Relaxed point defects in ZnSiAs2 (I-42d)

Each is one defect in a periodic cell, named by the atoms that it adds and removes. Nearby atoms may have rearranged, and its site needn't be the most stable one. Unless it was free, the lattice is the bulk crystal's, which may come from another functional.

Si in place of one Zn atom (As24Si13Zn11), loosely relaxed in r2SCAN:
48
Lattice="2.8027 -8.4082 -5.4642 2.8027 8.4082 -5.4642 8.4082 -2.8027 5.4642" pbc="T T T"
Zn 5.663 -2.79 -8.167
As 4.232 -4.259 -6.827
As 7.022 -1.294 -6.815
As 4.235 1.37 -6.827
Zn 2.809 -2.809 -5.453
Zn 8.387 -2.795 -5.455
Si 5.603 0.016 -5.454
Si 5.587 -5.617 -5.425
Si 11.196 0.041 -5.414
Zn 2.82 2.815 -5.449
Si 5.643 5.605 -5.425
As 4.227 -7.109 -4.216
As 6.93 -4.196 -4.081
As 12.517 -4.222 -4.063
As 4.277 -1.397 -4.085
As 9.872 -1.395 -4.093
As 6.939 1.421 -4.083
As 4.289 4.21 -4.085
Si 5.592 -8.358 -2.756
Zn 2.883 -5.643 -2.798
Zn 8.409 -5.591 -2.724
Si 5.612 -2.796 -2.719
Si 11.225 -2.751 -2.717
Zn 2.835 0.045 -2.724
Zn 8.403 0.011 -2.732
Si 5.599 2.801 -2.715
Si 11.205 2.82 -2.715
Zn 8.4 5.584 -2.73
As 9.773 -9.677 -1.366
As 7.019 -7.064 -1.356
As 4.206 -4.128 -1.36
As 9.84 -4.126 -1.376
As 7.018 -1.465 -1.359
As 1.456 -1.471 -1.347
As 4.215 1.489 -1.33
As 9.812 1.468 -1.348
As 6.985 4.136 -1.345
Si 10.407 4.87 -0.812
Zn 5.619 -5.595 0.007
Si 8.425 -2.801 -0.021
Zn 5.604 -0.018 0.012
Si 8.378 2.775 0.008
As 7.108 -4.185 1.347
As 9.748 -6.998 1.401
As 4.142 -1.393 1.399
As 9.755 -1.402 1.366
As 7.059 1.375 1.39
Si 8.45 0.01 2.73

Si in place of one Zn atom (As24Si13Zn11, charge -2), loosely relaxed in r2SCAN:
48
Lattice="2.8027 -8.4082 -5.4642 2.8027 8.4082 -5.4642 8.4082 -2.8027 5.4642" pbc="T T T"
Zn 5.567 -2.738 -8.251
Zn 5.552 2.791 -8.23
As 4.185 -4.231 -6.857
As 7.008 -1.312 -6.859
As 4.156 1.311 -6.858
Si 5.565 -5.596 -5.503
Zn 8.371 -2.802 -5.456
Si 11.225 -0.069 -5.497
Si 5.603 0.007 -5.506
Zn 2.835 2.853 -5.484
Si 3.818 7.387 -5.091
As 4.271 -7.147 -4.222
As 12.573 -4.059 -4.163
As 6.886 -4.206 -4.086
As 4.269 -1.381 -4.143
As 9.829 -1.386 -4.091
As 6.929 1.413 -4.119
As 4.29 4.221 -4.053
Zn 2.8 0.121 -2.86
Si 5.69 -8.427 -2.749
Zn 8.376 -5.57 -2.69
Si 5.538 -2.811 -2.727
Si 11.097 -2.846 -2.733
Zn 8.389 0.025 -2.732
Si 5.604 2.791 -2.732
Zn 8.578 5.627 -2.43
As 1.595 -1.686 -1.791
As 6.961 -1.453 -1.384
As 4.191 1.463 -1.355
As 9.786 1.511 -1.364
As 7.017 -7.085 -1.337
As 4.124 -4.091 -1.349
As 9.714 -4.089 -1.275
As 6.998 4.105 -1.311
As 10.045 -9.803 -1.094
Zn 5.547 -5.584 -0.094
Zn 11.154 -5.614 0.013
Si 8.3 -2.775 0.048
Zn 5.614 0.018 0.056
Si 8.431 2.835 0.063
Si 2.814 -2.578 0.201
As 9.65 -7.018 1.344
As 9.667 -1.31 1.336
As 6.885 -4.155 1.354
As 7.066 1.449 1.413
As 4.392 -1.425 1.577
Si 8.256 -5.58 2.59
Si 8.341 0 2.79

Si in place of one Zn atom (As24Si13Zn11, charge -1, atomic moments summing to 0.4 μB), loosely relaxed in r2SCAN:
48
Lattice="2.8027 -8.4082 -5.4642 2.8027 8.4082 -5.4642 8.4082 -2.8027 5.4642" pbc="T T T"
Zn 5.659 -2.771 -8.196
As 4.239 -4.266 -6.857
As 7.021 -1.283 -6.821
As 4.228 1.366 -6.831
Zn 8.386 -2.788 -5.462
Si 5.599 0.017 -5.455
Si 5.572 -5.622 -5.434
Zn 2.809 2.791 -5.444
Si 5.663 5.554 -5.439
As 4.199 -7.114 -4.238
As 6.927 -4.199 -4.102
As 12.557 -4.181 -4.118
As 4.265 -1.409 -4.094
As 9.866 -1.383 -4.1
As 6.931 1.419 -4.071
As 4.287 4.196 -4.08
Si 5.581 -8.346 -2.777
Zn 2.851 -5.641 -2.828
Zn 8.406 -5.594 -2.734
Si 5.608 -2.812 -2.726
Si 11.223 -2.753 -2.736
Zn 2.81 0.012 -2.714
Zn 8.399 -0.001 -2.724
Si 5.587 2.799 -2.702
Si 11.208 2.814 -2.694
Zn 8.406 5.627 -2.687
As 6.972 -7.023 -1.363
As 4.219 -4.166 -1.375
As 9.837 -4.119 -1.387
As 7.007 -1.479 -1.357
As 9.801 -9.664 -1.294
As 1.465 -1.495 -1.31
As 9.813 1.447 -1.346
As 4.201 1.471 -1.328
As 6.978 4.143 -1.347
Si 10.442 4.858 -0.911
Si 8.342 -8.332 0.01
Zn 5.61 -5.584 0.025
Zn 11.212 -5.631 -0.017
Si 8.415 -2.821 -0.015
Zn 5.601 -0.022 0.025
Si 8.414 2.802 -0.01
As 9.714 -6.986 1.377
As 7.094 -4.186 1.379
As 4.137 -1.41 1.402
As 9.742 -1.415 1.372
As 7.073 1.385 1.382
Si 8.421 -0.006 2.733
